Relaxed structures: Ac4CoCl5

One point defect at a time was put into Ac4CoCl5: Cl vacancy (6-fold site); Ac vacancy (6-fold site); Ac interstitial. The perfect cell has 30 atoms. Its lattice was held, and the atoms relaxed.

Ac4CoCl5 (C2/m), relaxed in r2SCAN:
{"group": "C2/m", "cell": {"a": 9.576, "b": 17.605, "c": 4.104, "beta": 115.37}, "sites": [["Ac", "4g", 0, 0.1751, 0], ["Ac", "4i", 0.2201, 0, 0.7187], ["Cl", "2d", 0, 0.5, 0.5], ["Cl", "8j", 0.2281, 0.327, 0.2283], ["Co", "2a", 0, 0, 0]]}

Ac4CoCl5 (C2/m), relaxed in PBEsol:
{"group": "C2/m", "cell": {"a": 9.466, "b": 17.271, "c": 4.006, "beta": 115.04}, "sites": [["Ac", "4g", 0, 0.1779, 0], ["Ac", "4i", 0.2212, 0, 0.7205], ["Cl", "2d", 0, 0.5, 0.5], ["Cl", "8j", 0.2259, 0.3272, 0.226], ["Co", "2a", 0, 0, 0]]}

A neutral Cl vacancy (6-fold site) in Ac4CoCl5 (C2/m), 30-atom cell, relaxed in r2SCAN:
29
Lattice="3.0974 4.1037 -8.0793 -9.7679 -2.0519 0.8886 -3.0974 8.2075 8.0793" pbc="T T T"
Ac -3.926 2.008 -6.018
Cl -4.697 4.132 -3.887
Cl -1.923 2.084 -3.397
Cl -1.935 6.122 -3.396
Cl -8.13 2.036 -3.123
Cl -8.159 6.181 -3.126
Ac 0.668 10.268 -1.779
Ac -2.841 4.102 -1.179
Ac -2.949 0.028 -1.125
Ac -2.938 8.179 -1.123
Ac -9.057 -0.013 -0.893
Ac -9.07 4.115 -0.907
Cl -6.086 4.13 -0.189
Cl -5.989 -0.134 -0.059
Cl -6.032 8.305 -0.125
Co -0.02 0.006 0.003
Co 0.007 4.1 -0.021
Co -0.01 8.206 -0.016
Cl -3.692 2.092 1.063
Cl -3.688 6.141 1.072
Ac -0.768 10.248 1.7
Ac -0.711 2.067 1.769
Ac -0.698 6.145 1.755
Ac -6.9 2.06 1.989
Ac -6.939 6.18 2.022
Cl -7.774 4.086 4.177
Cl -7.834 8.192 4.275
Cl -5.095 6.158 4.787
Cl -11.229 6.147 4.95

A neutral Cl vacancy (6-fold site) in Ac4CoCl5 (C2/m), 30-atom cell, relaxed in PBEsol:
29
Lattice="3.0701 4.0063 -8.0081 -9.5982 -2.0032 0.9129 -3.0701 8.0126 8.0081" pbc="T T T"
Ac -3.8 1.96 -5.926
Cl -4.611 4.039 -3.806
Cl -1.87 2.019 -3.362
Cl -1.883 5.989 -3.36
Cl -7.991 1.987 -3.073
Cl -8.014 6.033 -3.07
Ac 0.667 10.024 -1.773
Ac -2.831 4.007 -1.167
Ac -2.915 0.064 -1.129
Ac -2.907 7.952 -1.126
Ac -8.88 -0.01 -0.861
Ac -8.897 4.014 -0.875
Cl -5.966 4.031 -0.19
Cl -5.868 -0.147 -0.061
Cl -5.913 8.121 -0.115
Co -0.026 0.008 -0.001
Co -0.019 8.008 -0.022
Co -9.586 1.999 0.891
Cl -3.634 2.041 1.084
Cl -3.635 5.994 1.094
Ac -0.694 5.999 1.748
Ac -0.764 10.004 1.696
Ac -0.704 2.021 1.764
Ac -6.741 2.011 2.011
Ac -6.782 6.034 2.041
Cl -7.664 3.984 4.177
Cl -7.733 7.997 4.27
Cl -5.033 6.015 4.76
Cl -11.045 6.002 4.938

A neutral Ac vacancy (6-fold site) in Ac4CoCl5 (C2/m), 30-atom cell, relaxed in r2SCAN:
29
Lattice="3.0974 4.1037 -8.0793 -9.7679 -2.0519 0.8886 -3.0974 8.2075 8.0793" pbc="T T T"
Ac 2.429 5.736 -6.336
Cl 1.593 8.054 -4.155
Cl -4.668 3.983 -3.928
Cl 1.493 4.232 -3.894
Cl -1.961 2.104 -3.231
Cl -2.118 6.26 -3.043
Ac 0.685 2.127 -1.786
Ac 0.678 6.251 -1.769
Ac -2.88 4.034 -1.041
Ac -2.572 8.475 -0.814
Cl -6.08 8.143 -0.291
Cl -6.15 0.052 -0.203
Co 0.047 11.674 -0.121
Co -0.015 4.045 0.038
Cl -6.159 4.208 0.042
Co -0.014 8.776 0.038
Cl -3.579 6.181 1.028
Cl -3.67 1.931 1.088
Cl -3.778 10.387 1.166
Ac -0.672 5.974 1.752
Ac -6.865 10.119 1.941
Ac -6.93 1.982 2.04
Ac -7.311 6.423 2.003
Cl -1.472 8.283 3.839
Cl -7.794 4.129 4.046
Cl -7.738 8.335 4.281
Cl -5.051 6.091 4.737
Ac -2.264 6.299 5.905
Ac -5.96 8.067 6.921

A neutral Ac vacancy (6-fold site) in Ac4CoCl5 (C2/m), 30-atom cell, relaxed in PBEsol:
29
Lattice="3.0701 4.0063 -8.0081 -9.5982 -2.0032 0.9129 -3.0701 8.0126 8.0081" pbc="T T T"
Ac 2.401 5.701 -6.264
Cl 1.582 7.867 -4.126
Cl 1.492 4.136 -3.892
Cl -4.587 3.921 -3.848
Cl -1.923 2.06 -3.212
Cl -2.032 6.067 -3.098
Ac 0.693 2.041 -1.808
Ac 0.665 6.072 -1.736
Ac -2.88 3.96 -1.041
Ac -2.629 8.217 -0.877
Cl -5.967 7.941 -0.265
Cl -6.021 0.057 -0.191
Co 0.035 11.425 -0.091
Co -0.013 3.968 0.034
Cl -6.016 4.064 -0.033
Co -0.014 8.572 0.036
Cl -3.614 1.918 1.117
Cl -3.578 6.03 1.113
Cl -3.707 10.102 1.148
Ac -0.674 5.959 1.759
Ac -7.057 6.214 2.018
Ac -6.753 9.886 1.96
Ac -6.761 1.957 2.064
Cl -1.477 8.097 3.852
Cl -7.681 4.027 4.132
Cl -7.609 8.099 4.245
Cl -4.983 5.938 4.705
Ac -2.248 6.086 5.863
Ac -5.886 7.883 6.885

A neutral Ac interstitial in Ac4CoCl5 (C2/m), 30-atom cell, spin-polarized, relaxed in r2SCAN (doubtful):
31
Lattice="3.0974 4.1037 -8.0793 -9.7679 -2.0519 0.8886 -3.0974 8.2075 8.0793" pbc="T T T"
Ac -3.951 2.142 -6.114
Ac -0.717 4.104 -4.908
Cl -4.766 4.19 -3.823
Cl -1.958 6.361 -3.451
Cl -2.065 1.942 -3.375
Cl -7.624 2.052 -2.923
Ac 0.631 2.01 -1.78
Ac 0.679 6.218 -1.796
Ac 0.62 10.259 -1.806
Ac -2.937 4.181 -1.157
Ac -2.99 8.207 -1.146
Cl -6.1 -0.086 -0.343
Cl -6.129 4.147 -0.189
Cl -6.168 8.213 -0.205
Co -0.089 4.118 -0.06
Co -0.033 8.207 -0.013
Cl -3.792 2.162 1.13
Cl -3.737 6.165 1.132
Cl -3.763 10.054 1.257
Ac -0.721 2.094 1.746
Ac -0.746 6.156 1.758
Ac -0.695 10.197 1.79
Ac -7.026 1.961 1.906
Ac -6.905 6.156 1.986
Cl -1.59 4.119 4.013
Cl -1.597 8.192 4.032
Cl -7.822 4.098 4.109
Cl -7.782 8.164 4.123
Cl -5.12 6.147 4.74
Ac -6.055 8.13 6.977
Co -3.203 8.194 8.064

A neutral Ac interstitial in Ac4CoCl5 (C2/m), 30-atom cell, spin-polarized, relaxed in PBEsol:
31
Lattice="3.0701 4.0063 -8.0081 -9.5982 -2.0032 0.9129 -3.0701 8.0126 8.0081" pbc="T T T"
Ac -3.832 2.022 -6.03
Ac -0.74 4.006 -4.876
Cl -4.635 4.073 -3.813
Cl -2.008 1.877 -3.299
Cl -1.95 6.176 -3.328
Cl -7.444 2.003 -2.854
Ac 0.646 1.964 -1.803
Ac 0.68 6.047 -1.804
Ac 0.615 10.011 -1.774
Ac -2.897 4.037 -1.16
Ac -2.945 8.013 -1.129
Cl -5.996 -0.066 -0.263
Cl -5.998 4.056 -0.218
Cl -6.043 8.011 -0.227
Co -0.076 0.012 -0.004
Co -0.06 3.995 -0.048
Co -0.031 8.013 -0.012
Cl -3.699 2.129 1.111
Cl -3.661 6.015 1.084
Cl -3.675 9.85 1.171
Ac -0.728 6.014 1.731
Ac -0.725 2.042 1.773
Ac -0.7 9.978 1.796
Ac -6.88 1.985 1.923
Ac -6.761 6.009 2.001
Cl -1.642 4.05 3.96
Cl -1.644 7.968 3.966
Cl -7.716 4.008 4.137
Cl -7.677 7.963 4.16
Cl -5.069 6.004 4.755
Ac -6 7.982 6.934
